Relaxed crystal structures

CsHBrCl (Ima2), relaxed in r2SCAN+rVV10:
{"group": "Ima2", "cell": {"a": 8.934, "b": 7.474, "c": 7.515}, "sites": [["Cs", "4a", 0, 0, 0], ["H", "4b", 0.25, 0.026, 0.4709], ["Br", "4b", 0.25, 0.6459, 0.1473], ["Cl", "4b", 0.25, 0.1639, 0.3365]]}

CsHBr2 (I4/mcm), relaxed in r2SCAN+rVV10:
{"group": "I4/mcm", "cell": {"a": 7.658, "c": 9.106}, "sites": [["Cs", "4a", 0, 0, 0.25], ["H", "4d", 0, 0.5, 0], ["Br", "8h", 0.1572, 0.6572, 0]]}

CsHBr2 (Immm), relaxed in r2SCAN+rVV10:
{"group": "Immm", "cell": {"a": 6.222, "b": 7.249, "c": 6.6}, "sites": [["Cs", "2a", 0, 0, 0], ["H", "2c", 0.5, 0.5, 0], ["Br", "4h", 0, 0.2348, 0.5]]}

CsCaHF2 (P4/mmm), relaxed in r2SCAN+rVV10:
{"group": "P4/mmm", "cell": {"a": 4.502, "c": 4.514}, "sites": [["Cs", "1d", 0.5, 0.5, 0.5], ["Ca", "1a", 0, 0, 0], ["H", "1b", 0, 0, 0.5], ["F", "2f", 0, 0.5, 0]]}

CsRbH2Br4 (C2/m), relaxed in r2SCAN+rVV10:
{"group": "C2/m", "cell": {"a": 8.787, "b": 7.186, "c": 8.881, "beta": 93.41}, "sites": [["Cs", "2a", 0, 0, 0], ["Rb", "2d", 0, 0.5, 0.5], ["H", "4i", 0.7541, 0, 0.2633], ["Br", "8j", 0.7517, 0.2366, 0.2622]]}

CsHBrCl (Pmmn), relaxed in r2SCAN+rVV10:
{"group": "Pmmn", "origin": 1, "cell": {"a": 6.096, "b": 6.556, "c": 7.07}, "sites": [["Cs", "2a", 0, 0, 0.2551], ["Cl", "2b", 0, 0.5, 0.0105], ["H", "2b", 0, 0.5, 0.2133], ["Br", "2b", 0, 0.5, 0.4761]]}

CsAlH4 (I41/amd), relaxed in r2SCAN+rVV10:
{"group": "I4_1/amd", "origin": 2, "cell": {"a": 5.566, "c": 14.191}, "sites": [["Cs", "4a", 0, 0.75, 0.125], ["Al", "4b", 0, 0.25, 0.375], ["H", "16h", 0, 0.0081, 0.3108]]}

CsHBr2 (Immm), relaxed in PBE0:
{"group": "Immm", "cell": {"a": 6.295, "b": 7.469, "c": 6.863}, "sites": [["Cs", "2a", 0, 0, 0], ["H", "2c", 0.5, 0.5, 0], ["Br", "4h", 0, 0.2272, 0.5]]}

CsHBr2 (I4/mcm), relaxed in PBE0:
{"group": "I4/mcm", "cell": {"a": 7.825, "c": 9.382}, "sites": [["Cs", "4a", 0, 0, 0.25], ["H", "4d", 0, 0.5, 0], ["Br", "8h", 0.1536, 0.6536, 0]]}

CsHBr2 (Cmce), relaxed in r2SCAN+rVV10:
{"group": "Cmce", "cell": {"a": 6.707, "b": 9.086, "c": 9.491}, "sites": [["Cs", "4a", 0, 0, 0], ["H", "4b", 0, 0.5, 0], ["Br", "8f", 0, 0.6273, 0.131]]}

CsHBr2 (Pnma), relaxed in r2SCAN+rVV10:
{"group": "Pnma", "cell": {"a": 7.555, "b": 6.548, "c": 9.97}, "sites": [["Cs", "4c", 0.7694, 0.25, 0.4145], ["H", "4c", 0.3881, 0.25, 0.6148], ["Br", "4c", 0.2667, 0.25, 0.443], ["Br", "4c", 0.4982, 0.25, 0.7453]]}

Cs3NaHBr5 (P63/m), relaxed in r2SCAN+rVV10:
{"group": "P6_3/m", "cell": {"a": 10.435, "c": 7.004}, "sites": [["Cs", "6h", 0.6205, 0.0067, 0.25], ["Na", "2b", 0, 0, 0], ["H", "2c", "1/3", "2/3", 0.25], ["Br", "4f", "1/3", "2/3", 0.0078], ["Br", "6h", 0.2377, -0.0037, 0.25]]}

Cs3KHBr5 (P63/m), relaxed in r2SCAN+rVV10:
{"group": "P6_3/m", "cell": {"a": 10.528, "c": 7.18}, "sites": [["Cs", "6h", 0.6194, 0.0088, 0.25], ["K", "2b", 0, 0, 0], ["H", "2c", "1/3", "2/3", 0.25], ["Br", "4f", "1/3", "2/3", 0.0129], ["Br", "6h", 0.2569, -0.0049, 0.25]]}

Cs3KHBr5 (P-62m), relaxed in r2SCAN+rVV10:
{"group": "P-62m", "cell": {"a": 10.543, "c": 7.152}, "sites": [["Cs", "3f", 0.6178, 0, 0], ["Cs", "3g", 0.3873, 0, 0.5], ["K", "2e", 0, 0, 0.25], ["H", "2c", "1/3", "2/3", 0], ["Br", "4h", "1/3", "2/3", 0.2386], ["Br", "3f", 0.2602, 0, 0], ["Br", "3g", 0.7413, 0, 0.5]]}

Cs3KHBr5 (P4mm), relaxed in r2SCAN+rVV10:
{"group": "P4mm", "cell": {"a": 4.244, "c": 19.628}, "sites": [["K", "1b", 0.5, 0.5, 0.0884], ["Cs", "1b", 0.5, 0.5, 0.2982], ["Cs", "1b", 0.5, 0.5, 0.516], ["Cs", "1b", 0.5, 0.5, 0.7331], ["Br", "1a", 0, 0, 0.0058], ["Br", "1a", 0, 0, 0.188], ["Br", "1a", 0, 0, 0.4068], ["Br", "1a", 0, 0, 0.6243], ["Br", "1a", 0, 0, 0.833], ["H", "1a", 0, 0, 0.9201]]}
